Relaxed structures from a DFT study of interstitial H in amorphous In-Ga-Zn oxide (In:Ga:Zn = 5:1:3)

They can include metastable forms and reference structures, such as a clean host or a free molecule. Learned potentials proposed many of the starting structures, and made any amorphous part.

A periodic cell (Ga8In40O96Zn24), relaxed in r2SCAN:
168
Lattice="12.9606 0 0 0 12.9606 0 0 0 12.9606" pbc="T T T"
O 10.543 2.153 0.097
In 11.409 0.16 0.245
In 6.583 4.06 0.442
O 2.045 4.793 0.443
In 2.282 6.942 0.396
Zn 8.005 11.724 0.414
O 4.61 10.24 0.645
O 0.37 0.81 0.765
Zn 11.328 3.832 0.799
O 4.771 5.112 0.834
O 6.724 7.653 0.845
O 8.94 9.92 0.842
Ga 3.657 3.556 0.953
O 10.619 5.684 1.127
Zn 1.069 11.835 1.11
O 6.48 12.744 1.189
O 9.819 12.331 1.324
O 2.947 12.437 1.307
O 5.367 2.506 1.357
O 11.671 9.024 1.567
Zn 3.041 9.571 1.708
O 0.69 6.771 1.79
Ga 10.416 10.501 1.931
Zn 11.73 7.063 2.027
O 3.5 7.564 2.063
Zn 5.412 11.306 2.192
O 12.571 3.439 2.289
O 7.317 4.92 2.261
In 5.41 6.452 2.299
In 1.182 4.779 2.386
Zn 9.197 5.546 2.45
In 7.83 8.788 2.377
Zn 0.378 1.524 2.49
O 1.466 10.492 2.53
O 2.817 3.379 2.587
Zn 9.583 0.707 2.687
In 6.131 1.205 2.804
O 11.901 11.346 2.795
O 11.359 1.295 3.299
O 8.114 1.801 3.268
O 3.983 10.295 3.332
O 6.786 10.432 3.343
O 8.849 7.168 3.442
O 9.477 9.882 3.43
In 12.855 9.487 3.489
In 2.828 12.105 3.521
Zn 7.436 3.665 3.73
O 6.214 7.77 3.692
O 4.963 12.793 3.727
O 1.207 0.582 3.898
Ga 11.559 3.045 3.858
O 10.14 4.198 3.861
In 2.633 7.199 3.932
O 11.718 7.591 3.947
O 4.334 5.693 4.127
In 4.014 3.63 4.304
O 1.334 5.583 4.276
O 5.841 2.665 4.427
In 11.652 12.365 4.541
O 9.571 12.59 4.484
In 5.236 9.405 4.673
O 1.155 8.362 4.836
In 8.224 11.022 4.801
In 10.057 8.411 4.875
Zn 8.484 1.08 5.171
In 7.494 6.882 5.175
O 12.722 2.936 5.268
O 11.568 10.071 5.315
O 7.547 4.76 5.365
Ga 0.965 1.491 5.511
O 2.441 2.971 5.451
Zn 12.728 7.048 5.548
O 3.794 8.088 5.52
O 8.048 9.009 5.545
O 3.083 12.34 5.605
In 9.651 4.608 5.818
In 5.124 12.584 5.885
O 7.282 12.651 5.896
In 1.129 4.509 6.048
O 12.552 0.186 6.183
O 9.47 6.734 6.242
O 8.685 2.524 6.337
In 4.45 6.173 6.342
O 12.198 5.421 6.441
O 5.533 10.495 6.46
O 4.669 4.11 6.601
In 6.531 3.11 6.675
O 6.236 7.066 6.837
In 2.105 8.561 6.83
O 1.217 10.487 6.75
O 2.377 6.225 6.88
Ga 12.443 9.968 6.942
O 5.195 1.383 7.104
O 1.807 1.389 7.194
Zn 3.523 2.495 7.155
Zn 7.224 9.575 7.219
O 12.903 8.197 7.39
In 1.954 12.247 7.399
O 8.781 10.726 7.457
O 9.945 4.393 7.837
Zn 8.002 12.458 7.79
Zn 11.674 0.004 7.945
O 11.572 10.965 8.204
O 1.142 4.087 8.255
In 9.318 2.426 8.427
In 12.007 4.526 8.353
In 9.58 6.514 8.397
O 9.72 0.358 8.507
O 3.718 12.089 8.474
O 3.176 8.941 8.554
O 7.2 2.857 8.695
O 10.394 8.387 8.723
Ga 9.974 10.159 8.713
In 4.739 10.325 8.695
O 11.85 2.491 8.89
In 2.369 5.734 8.929
O 6.466 9.187 8.919
O 0.491 12.904 8.949
In 6.283 7.147 8.963
O 6.516 12.276 9.009
In 1.14 2.013 9.093
O 4.448 6.193 9.134
In 4.92 0.677 9.188
O 3.43 2.187 9.255
O 7.863 5.861 9.307
In 12.361 7.978 9.565
O 11.261 6 9.651
O 1.293 7.161 9.912
In 7.464 4.026 10.426
Zn 9.775 12.556 10.387
O 9.437 2.903 10.503
O 0.445 9.769 10.469
O 9.803 10.628 10.469
In 2.418 8.832 10.588
In 0.196 11.829 10.702
Zn 3.874 3.193 10.829
O 2.763 4.843 10.787
O 4.122 10.13 10.861
Zn 6.85 11.917 10.865
In 11.517 2.517 11.011
Ga 4.485 5.932 11.028
O 11.49 0.314 11.086
O 0.752 2.451 11.114
O 5.463 4.362 11.188
O 6.151 7.209 11.163
O 5.14 0.059 11.334
O 1.988 12.51 11.532
O 12.031 7.692 11.682
O 8.412 12.871 11.732
Zn 1.11 4.296 11.761
O 9.154 7.604 11.79
Zn 8.921 9.539 11.794
In 10.713 6.154 11.865
O 3.683 7.389 11.853
O 7.072 10.316 11.901
O 12.023 4.426 11.973
Zn 8.832 1.772 12.107
O 7.085 2.482 12.132
In 5.442 8.981 12.16
O 8.073 5.091 12.27
Ga 7.588 6.856 12.295
In 3.728 11.739 12.335
Zn 1.799 1.272 12.413
O 3.384 2.372 12.525
In 12.759 9.258 12.71
Zn 5.733 1.186 12.788
O 12.55 11.324 12.789
O 1.856 8.99 12.882

A periodic cell (Ga8HIn40O96Zn24, net moment 1 μB), relaxed in r2SCAN:
169
Lattice="12.9606 0 0 0 12.9606 0 0 0 12.9606" pbc="T T T"
O 10.479 2.238 0.079
In 6.575 4.05 0.448
O 2.063 4.796 0.409
In 2.256 6.963 0.402
Zn 8.011 11.734 0.411
In 11.503 0.382 0.508
Zn 11.231 3.935 0.72
O 4.535 10.326 0.677
Ga 3.648 3.537 0.846
O 6.688 7.688 0.827
O 8.938 9.925 0.83
O 0.496 0.954 0.864
O 4.752 5.079 0.863
O 10.531 5.783 1.052
O 6.485 12.738 1.232
O 5.322 2.469 1.296
Zn 0.934 11.829 1.327
O 9.827 12.341 1.298
O 11.671 9.023 1.573
O 2.801 12.614 1.584
Zn 3.03 9.529 1.74
O 0.687 6.767 1.798
Ga 10.424 10.521 1.902
Zn 11.713 7.047 1.991
O 3.515 7.546 2.047
O 12.429 3.645 2.164
Zn 1.8 1.355 2.266
In 1.129 4.742 2.298
O 7.296 4.922 2.254
In 5.443 6.445 2.288
Zn 5.43 11.303 2.256
In 7.839 8.801 2.376
O 2.735 3.107 2.457
Zn 9.207 5.505 2.467
O 1.48 10.408 2.627
Zn 9.388 0.677 2.653
O 11.956 11.335 2.748
In 6.009 1.21 2.82
O 11.204 1.292 3.034
O 7.988 1.783 3.305
O 8.83 7.15 3.421
O 9.499 9.873 3.409
O 4.019 10.212 3.359
O 6.816 10.439 3.384
In 12.816 9.421 3.52
Ga 11.572 2.98 3.635
Zn 7.348 3.658 3.722
O 6.234 7.775 3.68
In 2.802 11.913 3.718
O 10.094 4.129 3.802
O 4.936 12.741 3.775
O 1.169 0.473 3.917
In 2.679 7.171 3.929
O 11.72 7.496 3.93
O 4.44 5.692 4.112
O 1.703 5.341 4.163
In 3.886 3.697 4.265
In 11.721 12.599 4.316
O 5.706 2.7 4.381
O 9.596 12.595 4.463
In 5.298 9.379 4.719
O 1.149 8.249 4.845
In 10.044 8.354 4.833
In 8.299 11.007 4.839
O 12.689 2.923 5.108
Zn 8.496 1.063 5.177
In 7.482 6.851 5.165
O 11.54 9.91 5.289
O 2.404 2.899 5.428
O 7.517 4.73 5.361
Ga 0.893 1.475 5.472
O 3.81 8.075 5.528
O 8.042 8.988 5.55
Zn 12.647 7.113 5.648
O 3.14 12.243 5.737
In 9.647 4.542 5.758
In 5.174 12.576 5.919
O 7.311 12.637 5.924
In 1.084 4.487 5.967
O 12.431 0.231 6.123
O 9.465 6.688 6.196
O 8.658 2.51 6.338
O 12.194 5.408 6.383
In 4.44 6.162 6.376
O 5.537 10.486 6.5
O 4.603 4.099 6.611
In 6.483 3.123 6.66
O 1.174 10.505 6.659
O 2.341 6.222 6.845
O 6.238 7.056 6.838
In 2.104 8.579 6.808
Ga 12.408 9.968 6.901
O 5.174 1.381 7.123
Zn 3.465 2.443 7.113
O 1.716 1.329 7.155
Zn 7.225 9.564 7.227
O 12.904 8.211 7.41
O 8.763 10.739 7.446
In 1.926 12.209 7.474
O 9.931 4.403 7.792
Zn 7.981 12.459 7.838
Zn 11.612 12.928 7.888
O 1.088 4.091 8.19
O 11.545 10.953 8.165
In 11.977 4.553 8.327
In 9.556 6.524 8.345
In 9.323 2.43 8.411
O 3.127 9.022 8.542
O 9.694 0.352 8.559
O 3.648 12.102 8.61
O 7.211 2.935 8.662
O 10.368 8.399 8.69
Ga 9.952 10.171 8.705
In 4.741 10.36 8.716
O 11.781 2.516 8.872
In 2.318 5.732 8.889
O 6.459 9.199 8.931
In 1.035 2.017 9.032
In 6.271 7.165 8.966
O 6.446 12.245 9.004
O 0.405 12.893 8.97
O 4.405 6.242 9.094
In 4.865 0.701 9.232
O 3.248 2.188 9.17
O 7.861 5.896 9.314
O 11.243 6.039 9.607
In 12.338 8.019 9.564
O 1.273 7.172 9.911
H 5.439 2.325 10.17
In 7.473 4.061 10.42
O 9.402 2.923 10.485
O 0.421 9.826 10.5
O 9.8 10.642 10.464
Zn 9.812 12.571 10.478
In 2.385 8.859 10.578
Zn 3.955 3.185 10.689
O 2.777 4.806 10.722
In 0.133 11.895 10.791
O 4.095 10.121 10.889
Zn 6.812 11.887 10.858
In 11.473 2.548 11.012
Ga 4.439 5.968 10.989
O 0.689 2.49 11.059
O 11.473 0.367 11.243
O 5.456 4.426 11.178
O 6.098 7.233 11.16
O 5.117 12.949 11.395
O 1.975 12.538 11.55
Zn 1.106 4.309 11.719
O 9.103 7.627 11.733
O 11.991 7.767 11.668
O 8.342 12.875 11.717
In 10.686 6.215 11.818
O 3.632 7.396 11.847
Zn 8.903 9.555 11.785
O 12.005 4.489 11.907
O 7.044 10.308 11.921
Zn 8.817 1.763 12.085
O 7.076 2.497 12.122
In 5.403 9.005 12.197
Zn 1.724 1.335 12.314
O 8.03 5.114 12.269
Ga 7.551 6.878 12.274
In 3.661 11.745 12.35
O 3.344 2.4 12.401
In 12.745 9.321 12.716
Zn 5.794 1.14 12.777
O 1.84 9.019 12.907
O 12.544 11.399 12.886

A periodic cell (Ga8HIn40O96Zn24, net moment 1 μB), relaxed in HSE06:
169
Lattice="12.9606 0 0 0 12.9606 0 0 0 12.9606" pbc="T T T"
O 10.493 2.242 0.069
In 11.495 0.364 0.445
O 2.057 4.786 0.429
In 2.274 6.943 0.423
Zn 8.023 11.772 0.434
In 6.556 4.048 0.474
O 4.508 10.328 0.609
Zn 11.23 3.941 0.743
O 6.679 7.701 0.847
O 8.904 9.965 0.834
O 0.459 0.961 0.869
Ga 3.634 3.546 0.876
O 4.748 5.079 0.878
O 10.52 5.794 1.059
O 6.455 12.752 1.217
O 5.323 2.484 1.337
O 9.858 12.362 1.329
Zn 0.9 11.827 1.365
O 11.656 9.046 1.567
O 2.759 12.617 1.614
Zn 3.02 9.531 1.719
O 0.689 6.753 1.796
Ga 10.419 10.536 1.906
Zn 11.719 7.063 1.986
O 3.506 7.546 2.065
O 12.407 3.668 2.208
Zn 5.405 11.312 2.22
Zn 1.77 1.353 2.276
In 1.113 4.741 2.304
O 7.293 4.928 2.255
In 5.434 6.457 2.299
In 7.826 8.804 2.367
O 2.719 3.11 2.473
Zn 9.199 5.532 2.485
O 1.468 10.383 2.636
Zn 9.428 0.703 2.688
In 6.014 1.204 2.828
O 11.954 11.337 2.781
O 11.201 1.327 3.139
O 7.979 1.77 3.332
O 4.02 10.237 3.32
O 6.789 10.423 3.346
O 8.802 7.175 3.441
O 9.481 9.882 3.392
In 12.796 9.426 3.525
Ga 11.584 3.012 3.699
Zn 7.354 3.665 3.711
O 6.214 7.772 3.708
In 2.792 11.919 3.697
O 10.092 4.143 3.844
O 4.942 12.751 3.784
O 1.176 0.489 3.938
In 2.648 7.153 3.922
O 11.678 7.514 3.922
O 4.422 5.673 4.114
In 3.866 3.687 4.239
O 1.689 5.33 4.165
In 11.727 12.614 4.335
O 5.697 2.715 4.381
O 9.598 12.586 4.497
In 5.248 9.374 4.692
O 1.115 8.223 4.827
In 10.022 8.385 4.833
In 8.252 11.021 4.76
Zn 8.486 1.051 5.197
O 12.718 2.926 5.153
In 7.476 6.879 5.185
O 11.536 9.895 5.294
O 7.513 4.739 5.36
Ga 0.922 1.482 5.493
O 2.432 2.915 5.458
O 3.77 8.069 5.51
Zn 12.595 7.098 5.624
O 8.065 9.047 5.57
O 3.119 12.219 5.71
In 9.614 4.583 5.769
In 5.146 12.557 5.912
O 7.293 12.593 5.915
In 1.104 4.489 5.984
O 12.485 0.202 6.131
O 9.444 6.708 6.221
In 4.437 6.152 6.34
O 8.581 2.483 6.413
O 12.221 5.4 6.397
In 6.453 3.072 6.548
O 5.479 10.459 6.489
O 4.65 4.11 6.667
O 1.166 10.466 6.707
O 2.353 6.199 6.845
O 6.214 7.061 6.833
In 2.034 8.517 6.773
Ga 12.391 9.94 6.907
O 5.162 1.362 7.102
Zn 3.493 2.475 7.147
O 1.758 1.333 7.182
Zn 7.185 9.597 7.232
O 12.854 8.182 7.408
In 1.912 12.203 7.433
O 8.662 10.745 7.661
O 9.955 4.402 7.772
Zn 8.035 12.532 7.811
Zn 11.655 12.882 7.883
O 1.115 4.087 8.211
O 11.521 10.921 8.159
In 12.012 4.596 8.336
In 9.489 2.44 8.407
In 9.54 6.511 8.37
O 9.791 0.378 8.549
O 3.704 11.983 8.506
O 2.986 8.855 8.555
In 4.562 10.135 8.633
O 7.171 2.822 8.729
O 10.331 8.384 8.741
Ga 9.948 10.16 8.781
O 11.787 2.575 8.901
In 2.318 5.769 8.897
O 6.349 9.17 8.91
H 6.987 1.889 8.97
In 1.063 2.02 9.043
In 6.266 7.123 8.96
O 0.444 12.887 8.969
O 4.395 6.25 9.116
O 6.741 0.004 9.167
In 4.761 0.612 9.232
O 3.356 2.153 9.243
O 7.823 5.801 9.257
O 11.212 6.027 9.621
In 12.301 8.014 9.575
O 1.197 7.124 9.944
O 9.384 2.935 10.466
In 7.467 4.068 10.493
O 0.402 9.819 10.507
O 9.885 10.65 10.536
Zn 9.842 12.579 10.477
In 2.315 8.787 10.633
O 2.729 4.867 10.743
Zn 3.827 3.22 10.779
O 4.021 10.079 10.832
In 0.146 11.882 10.783
Zn 6.856 12.028 10.862
In 11.485 2.573 11.029
Ga 4.442 5.952 10.995
O 0.709 2.513 11.051
O 5.426 4.381 11.132
O 11.514 0.389 11.223
O 6.105 7.237 11.156
O 5.064 0.02 11.361
O 1.975 12.551 11.527
Zn 1.066 4.364 11.719
O 9.074 7.626 11.744
O 11.949 7.791 11.672
In 10.673 6.236 11.841
Zn 8.883 9.573 11.794
O 7.019 10.36 11.821
O 8.422 12.892 11.774
O 11.986 4.502 11.923
O 3.636 7.38 11.861
Zn 8.811 1.792 12.099
O 7.053 2.502 12.131
In 5.406 9.039 12.115
Zn 1.698 1.331 12.33
O 7.989 5.124 12.304
Ga 7.529 6.891 12.309
In 3.646 11.714 12.272
O 3.353 2.362 12.467
In 12.723 9.327 12.714
Zn 5.721 1.168 12.787
O 1.804 8.973 12.895
O 12.552 11.4 12.878

A periodic cell (Ga8HIn40O96Zn24, charge -1), relaxed in r2SCAN:
169
Lattice="12.9606 0 0 0 12.9606 0 0 0 12.9606" pbc="T T T"
O 10.491 2.234 0.08
In 6.549 4.077 0.413
O 2.052 4.792 0.42
In 2.261 6.955 0.405
Zn 8.007 11.725 0.409
In 11.501 0.375 0.499
Zn 11.237 3.937 0.707
O 4.543 10.298 0.705
O 6.697 7.674 0.83
O 8.941 9.915 0.832
O 0.495 0.928 0.877
Ga 3.64 3.525 0.861
O 4.724 5.079 0.893
O 10.536 5.783 1.048
O 5.313 2.468 1.28
Zn 0.922 11.823 1.335
O 9.829 12.331 1.287
O 6.509 12.733 1.26
O 11.672 9.016 1.569
O 2.805 12.6 1.592
O 0.687 6.768 1.799
Zn 3.033 9.518 1.757
Ga 10.424 10.512 1.896
Zn 11.714 7.045 1.988
O 12.438 3.63 2.146
O 3.511 7.544 2.058
O 7.287 4.93 2.235
Zn 1.806 1.35 2.268
In 1.127 4.742 2.309
In 5.445 6.444 2.296
Zn 5.437 11.306 2.265
Zn 9.197 5.509 2.446
In 7.839 8.796 2.374
O 2.731 3.104 2.478
Zn 9.37 0.675 2.624
O 1.482 10.404 2.63
O 11.959 11.329 2.736
In 6.007 1.22 2.809
O 11.191 1.284 3.024
O 7.989 1.792 3.288
O 8.834 7.15 3.416
O 9.501 9.871 3.409
O 4.02 10.213 3.374
O 6.816 10.432 3.389
In 12.82 9.416 3.516
Ga 11.564 2.973 3.612
Zn 7.362 3.663 3.699
O 6.234 7.776 3.687
In 2.809 11.913 3.731
O 10.102 4.141 3.774
O 4.938 12.753 3.781
O 1.174 0.461 3.917
In 2.687 7.174 3.946
O 11.727 7.503 3.929
O 4.432 5.703 4.119
O 1.683 5.359 4.171
In 3.895 3.703 4.294
In 11.687 12.579 4.306
O 5.719 2.713 4.365
O 9.57 12.582 4.425
In 5.302 9.385 4.731
In 10.047 8.356 4.831
In 8.287 11.004 4.846
O 1.158 8.261 4.853
O 12.69 2.928 5.078
Zn 8.508 1.065 5.162
In 7.487 6.85 5.166
O 7.534 4.732 5.34
O 11.545 9.925 5.281
O 2.405 2.908 5.446
Ga 0.857 1.461 5.462
O 3.816 8.083 5.544
Zn 12.661 7.116 5.646
O 8.046 8.984 5.552
In 9.669 4.543 5.741
O 3.162 12.206 5.751
In 5.185 12.595 5.93
O 7.324 12.65 5.931
In 1.078 4.484 5.966
O 12.363 0.249 6.1
O 9.47 6.693 6.188
O 8.732 2.521 6.29
O 12.185 5.41 6.361
In 4.443 6.173 6.398
O 5.561 10.5 6.498
In 6.499 3.134 6.638
O 4.615 4.113 6.585
O 1.175 10.522 6.674
O 6.252 7.056 6.847
In 2.112 8.594 6.826
O 2.342 6.235 6.854
Ga 12.411 9.979 6.896
O 1.67 1.3 7.118
O 5.188 1.406 7.103
Zn 3.452 2.45 7.14
Zn 7.226 9.559 7.233
O 12.902 8.221 7.401
O 8.766 10.738 7.437
In 1.959 12.213 7.497
O 9.94 4.426 7.779
Zn 7.969 12.451 7.854
Zn 11.611 12.93 7.887
O 1.063 4.111 8.176
O 11.543 10.953 8.162
In 11.972 4.566 8.321
In 9.543 6.524 8.342
In 9.347 2.441 8.385
O 3.147 9.086 8.54
O 9.687 0.351 8.556
O 7.291 3.005 8.584
O 3.675 12.167 8.637
O 10.367 8.399 8.683
Ga 9.951 10.171 8.7
In 4.775 10.423 8.751
O 11.774 2.52 8.856
In 2.32 5.711 8.895
O 6.463 9.202 8.935
In 1.041 2.02 9.018
In 6.272 7.172 8.982
O 6.431 12.207 9.01
O 0.399 12.889 8.972
O 3.163 2.241 9.127
O 4.408 6.241 9.094
In 4.902 0.778 9.264
O 7.864 5.91 9.339
O 11.241 6.049 9.602
In 12.338 8.021 9.56
O 1.287 7.198 9.867
H 5.469 2.168 10.225
In 7.44 4.027 10.404
O 9.4 2.906 10.478
O 0.419 9.821 10.499
O 9.807 10.641 10.46
Zn 9.798 12.574 10.469
In 2.398 8.863 10.569
Zn 3.953 3.138 10.7
O 2.77 4.821 10.734
In 0.122 11.888 10.788
O 4.094 10.117 10.908
Zn 6.789 11.891 10.881
In 11.465 2.545 11
Ga 4.432 5.95 10.995
O 0.667 2.478 11.063
O 11.465 0.36 11.24
O 5.469 4.444 11.223
O 6.101 7.252 11.165
O 5.118 12.868 11.489
O 1.956 12.51 11.575
Zn 1.117 4.284 11.723
O 9.11 7.633 11.735
O 12.002 7.749 11.666
O 8.341 12.872 11.719
In 10.676 6.208 11.808
O 3.632 7.389 11.848
Zn 8.903 9.557 11.779
O 11.999 4.489 11.895
O 7.053 10.299 11.932
Zn 8.827 1.761 12.089
O 7.101 2.5 12.156
In 5.407 9.004 12.207
Zn 1.705 1.317 12.308
O 8.055 5.113 12.253
Ga 7.556 6.871 12.259
O 3.304 2.399 12.418
In 3.644 11.729 12.399
In 12.749 9.311 12.709
Zn 5.807 1.141 12.761
O 1.841 9.013 12.91
O 12.53 11.386 12.886

A periodic cell (Ga8HIn40O96Zn24, charge -1), relaxed in HSE06:
169
Lattice="12.9606 0 0 0 12.9606 0 0 0 12.9606" pbc="T T T"
O 10.514 2.217 0.054
In 11.506 0.347 0.43
In 6.538 4.071 0.417
O 2.058 4.805 0.424
In 2.275 6.958 0.416
Zn 8.023 11.735 0.408
Zn 11.258 3.924 0.706
O 4.524 10.302 0.674
O 6.701 7.671 0.841
O 8.94 9.933 0.843
O 0.468 0.928 0.885
Ga 3.636 3.523 0.868
O 4.731 5.069 0.917
O 10.541 5.779 1.049
O 5.306 2.46 1.271
Zn 0.938 11.833 1.333
O 9.862 12.345 1.29
O 6.517 12.733 1.26
O 11.681 9.035 1.559
O 2.782 12.632 1.66
O 0.689 6.761 1.78
Zn 3.024 9.529 1.756
Ga 10.429 10.517 1.907
Zn 11.723 7.059 1.986
O 3.506 7.546 2.073
O 12.433 3.66 2.177
O 7.287 4.923 2.228
Zn 1.772 1.357 2.296
In 1.129 4.753 2.303
In 5.44 6.442 2.304
Zn 5.427 11.314 2.253
In 7.842 8.789 2.368
O 2.72 3.118 2.48
Zn 9.195 5.515 2.453
Zn 9.389 0.703 2.622
O 1.469 10.404 2.638
In 5.998 1.222 2.797
O 11.941 11.321 2.787
O 11.169 1.337 3.095
O 7.97 1.79 3.284
O 8.82 7.158 3.422
O 9.497 9.861 3.404
O 4.018 10.236 3.361
O 6.81 10.406 3.362
In 12.809 9.433 3.533
Ga 11.568 3.019 3.653
Zn 7.321 3.666 3.698
O 6.222 7.764 3.698
In 2.804 11.928 3.733
O 10.101 4.17 3.812
O 4.963 12.754 3.781
In 2.672 7.171 3.947
O 11.721 7.521 3.926
O 1.154 0.478 3.95
O 4.409 5.69 4.116
O 1.661 5.375 4.164
O 5.688 2.712 4.34
In 3.883 3.696 4.287
In 11.669 12.623 4.303
O 9.554 12.576 4.412
In 5.281 9.382 4.704
In 10.041 8.354 4.829
In 8.272 10.999 4.798
O 1.161 8.274 4.85
Zn 8.476 1.056 5.149
O 12.696 2.96 5.11
In 7.483 6.87 5.176
O 7.499 4.747 5.336
O 11.544 9.874 5.313
Ga 0.828 1.476 5.482
O 2.411 2.936 5.464
O 3.806 8.084 5.524
O 8.057 8.999 5.545
Zn 12.662 7.141 5.647
O 3.176 12.214 5.741
In 9.593 4.538 5.75
In 5.195 12.589 5.912
O 7.328 12.612 5.923
In 1.097 4.507 5.973
O 12.329 0.272 6.101
O 9.453 6.688 6.199
O 8.662 2.513 6.299
O 12.239 5.445 6.396
In 4.447 6.167 6.359
O 5.546 10.491 6.464
O 4.632 4.117 6.595
In 6.488 3.14 6.661
O 1.181 10.537 6.68
O 6.237 7.041 6.84
In 2.116 8.605 6.813
O 2.373 6.234 6.855
Ga 12.424 9.982 6.911
O 1.664 1.299 7.115
O 5.197 1.395 7.09
Zn 3.458 2.454 7.141
Zn 7.215 9.581 7.221
O 12.934 8.238 7.42
O 8.766 10.711 7.489
In 1.977 12.224 7.485
O 9.96 4.408 7.758
Zn 7.981 12.432 7.849
Zn 11.619 12.927 7.895
O 1.079 4.116 8.183
O 11.546 10.951 8.172
In 11.988 4.562 8.306
In 9.564 6.511 8.348
In 9.326 2.451 8.389
O 3.13 9.084 8.53
O 9.683 0.373 8.551
O 7.293 3.046 8.596
O 3.679 12.152 8.637
O 10.393 8.379 8.694
Ga 9.968 10.146 8.72
In 4.757 10.402 8.726
O 11.799 2.535 8.866
In 2.333 5.715 8.887
O 6.423 9.182 8.905
In 1.05 2.023 9.018
In 6.268 7.16 8.974
O 6.431 12.198 9.001
O 0.426 12.886 8.975
O 3.167 2.217 9.123
O 4.409 6.252 9.112
In 4.914 0.762 9.241
O 7.874 5.927 9.329
O 11.253 6.031 9.596
In 12.356 8.003 9.557
O 1.295 7.185 9.868
H 5.493 2.134 10.206
In 7.435 4.044 10.414
O 9.408 2.913 10.467
O 0.441 9.816 10.5
O 9.812 10.626 10.471
Zn 9.807 12.558 10.457
In 2.399 8.838 10.56
Zn 3.945 3.126 10.698
O 2.773 4.82 10.718
In 0.151 11.874 10.775
O 4.094 10.083 10.887
Zn 6.802 11.88 10.871
In 11.473 2.549 10.988
Ga 4.428 5.941 10.994
O 0.667 2.467 11.062
O 11.485 0.346 11.207
O 5.463 4.436 11.219
O 6.11 7.257 11.166
O 5.129 12.858 11.484
O 1.955 12.487 11.622
Zn 1.139 4.267 11.723
O 12.003 7.767 11.654
O 8.354 12.869 11.713
In 10.709 6.216 11.819
O 9.123 7.61 11.769
Zn 8.906 9.541 11.793
O 11.996 4.486 11.895
O 3.638 7.377 11.857
O 7.051 10.282 11.924
Zn 8.832 1.769 12.066
O 7.108 2.505 12.167
In 5.413 8.996 12.197
Zn 1.699 1.308 12.324
O 8.017 5.107 12.253
Ga 7.554 6.867 12.265
In 3.668 11.689 12.322
O 3.28 2.415 12.423
In 12.762 9.31 12.708
Zn 5.828 1.129 12.758
O 1.839 8.993 12.903
O 12.546 11.379 12.876
